Relaxed crystal structures

Cr6B (R-3m), relaxed in r2SCAN:
{"group": "R-3m", "cell": {"a": 4.006, "c": 17.325}, "sites": [["Cr", "6c", 0, 0, 0.1408], ["Cr", "6c", 0, 0, 0.2875], ["Cr", "6c", 0, 0, 0.425], ["B", "3a", 0, 0, 0]]}

Cr6B (Cmcm), relaxed in r2SCAN:
{"group": "Cmcm", "cell": {"a": 2.934, "b": 37.495, "c": 2.931}, "sites": [["Cr", "4c", 0, 0.0314, 0.25], ["Cr", "4c", 0, 0.4259, 0.25], ["Cr", "4c", 0, 0.1117, 0.25], ["Cr", "4c", 0, 0.3485, 0.25], ["Cr", "4c", 0, 0.1908, 0.25], ["Cr", "4c", 0, 0.2698, 0.25], ["B", "4c", 0, 0.4869, 0.25]]}

Cr6B (Cmcm), relaxed in r2SCAN:
{"group": "Cmcm", "cell": {"a": 2.939, "b": 9.122, "c": 12.392}, "sites": [["Cr", "4a", 0, 0, 0], ["Cr", "8f", 0, 0.3001, 0.0782], ["Cr", "8f", 0, 0.5999, 0.1452], ["Cr", "4c", 0, 0.8805, 0.25], ["B", "4c", 0, 0.2006, 0.25]]}

Cr6B (P4/mmm), relaxed in r2SCAN:
{"group": "P4/mmm", "cell": {"a": 2.922, "c": 10.02}, "sites": [["Cr", "1a", 0, 0, 0], ["Cr", "2h", 0.5, 0.5, 0.2103], ["Cr", "2g", 0, 0, 0.3498], ["Cr", "1d", 0.5, 0.5, 0.5], ["B", "1c", 0.5, 0.5, 0]]}

Cr6B (Cmcm), relaxed in r2SCAN:
{"group": "Cmcm", "cell": {"a": 2.94, "b": 187.013, "c": 2.939}, "sites": [["Cr", "4c", 0, 0.006, 0.25], ["Cr", "4c", 0, 0.4853, 0.25], ["Cr", "4c", 0, 0.9733, 0.25], ["Cr", "4c", 0, 0.5355, 0.25], ["Cr", "4c", 0, 0.4523, 0.25], ["Cr", "4c", 0, 0.0563, 0.25], ["Cr", "4c", 0, 0.4362, 0.25], ["Cr", "4c", 0, 0.0718, 0.25], ["Cr", "4c", 0, 0.4203, 0.25], ["Cr", "4c", 0, 0.0876, 0.25], ["Cr", "4c", 0, 0.4045, 0.25], ["Cr", "4c", 0, 0.1034, 0.25], ["Cr", "4c", 0, 0.3886, 0.25], ["Cr", "4c", 0, 0.1193, 0.25], ["Cr", "4c", 0, 0.3728, 0.25], ["Cr", "4c", 0, 0.1351, 0.25], ["Cr", "4c", 0, 0.3569, 0.25], ["Cr", "4c", 0, 0.151, 0.25], ["Cr", "4c", 0, 0.3411, 0.25], ["Cr", "4c", 0, 0.1668, 0.25], ["Cr", "4c", 0, 0.3252, 0.25], ["Cr", "4c", 0, 0.1827, 0.25], ["Cr", "4c", 0, 0.3094, 0.25], ["Cr", "4c", 0, 0.1985, 0.25], ["Cr", "4c", 0, 0.2935, 0.25], ["Cr", "4c", 0, 0.2144, 0.25], ["Cr", "4c", 0, 0.2777, 0.25], ["Cr", "4c", 0, 0.2302, 0.25], ["Cr", "4c", 0, 0.2619, 0.25], ["Cr", "4c", 0, 0.246, 0.25], ["B", "4c", 0, 0.4973, 0.25], ["B", "4c", 0, 0.018, 0.25], ["B", "4c", 0, 0.5234, 0.25], ["B", "4c", 0, 0.9613, 0.25], ["B", "4c", 0, 0.0441, 0.25]]}

Cr6B (Pmmm), relaxed in r2SCAN:
{"group": "Pmmm", "cell": {"a": 2.954, "b": 2.949, "c": 37.591}, "sites": [["Cr", "1a", 0, 0, 0], ["Cr", "2r", 0, 0.5, 0.0651], ["Cr", "2s", 0.5, 0, 0.1082], ["Cr", "2r", 0, 0.5, 0.1453], ["Cr", "2s", 0.5, 0, 0.1853], ["Cr", "2r", 0, 0.5, 0.2244], ["Cr", "2s", 0.5, 0, 0.2638], ["Cr", "2r", 0, 0.5, 0.3032], ["Cr", "2s", 0.5, 0, 0.3425], ["Cr", "2r", 0, 0.5, 0.3819], ["Cr", "2s", 0.5, 0, 0.4213], ["Cr", "2r", 0, 0.5, 0.4606], ["Cr", "1d", 0.5, 0, 0.5], ["B", "2t", 0.5, 0.5, 0.0227], ["B", "2s", 0.5, 0, 0.0475]]}

Cr6B (P42/nmc), relaxed in r2SCAN:
{"group": "P4_2/nmc", "origin": 2, "cell": {"a": 2.939, "c": 74.864}, "sites": [["Cr", "4c", 0.75, 0.25, 0.0099], ["Cr", "4c", 0.75, 0.25, 0.0495], ["Cr", "4c", 0.75, 0.25, 0.089], ["Cr", "4c", 0.75, 0.25, 0.1286], ["Cr", "4c", 0.75, 0.25, 0.1683], ["Cr", "4c", 0.75, 0.25, 0.2085], ["Cr", "4c", 0.75, 0.25, 0.5297], ["Cr", "4c", 0.75, 0.25, 0.5693], ["Cr", "4c", 0.75, 0.25, 0.6088], ["Cr", "4c", 0.75, 0.25, 0.6483], ["Cr", "4c", 0.75, 0.25, 0.6871], ["Cr", "4d", 0.25, 0.25, 0.239], ["B", "4c", 0.75, 0.25, 0.7176], ["B", "4d", 0.25, 0.25, 0.2691]]}
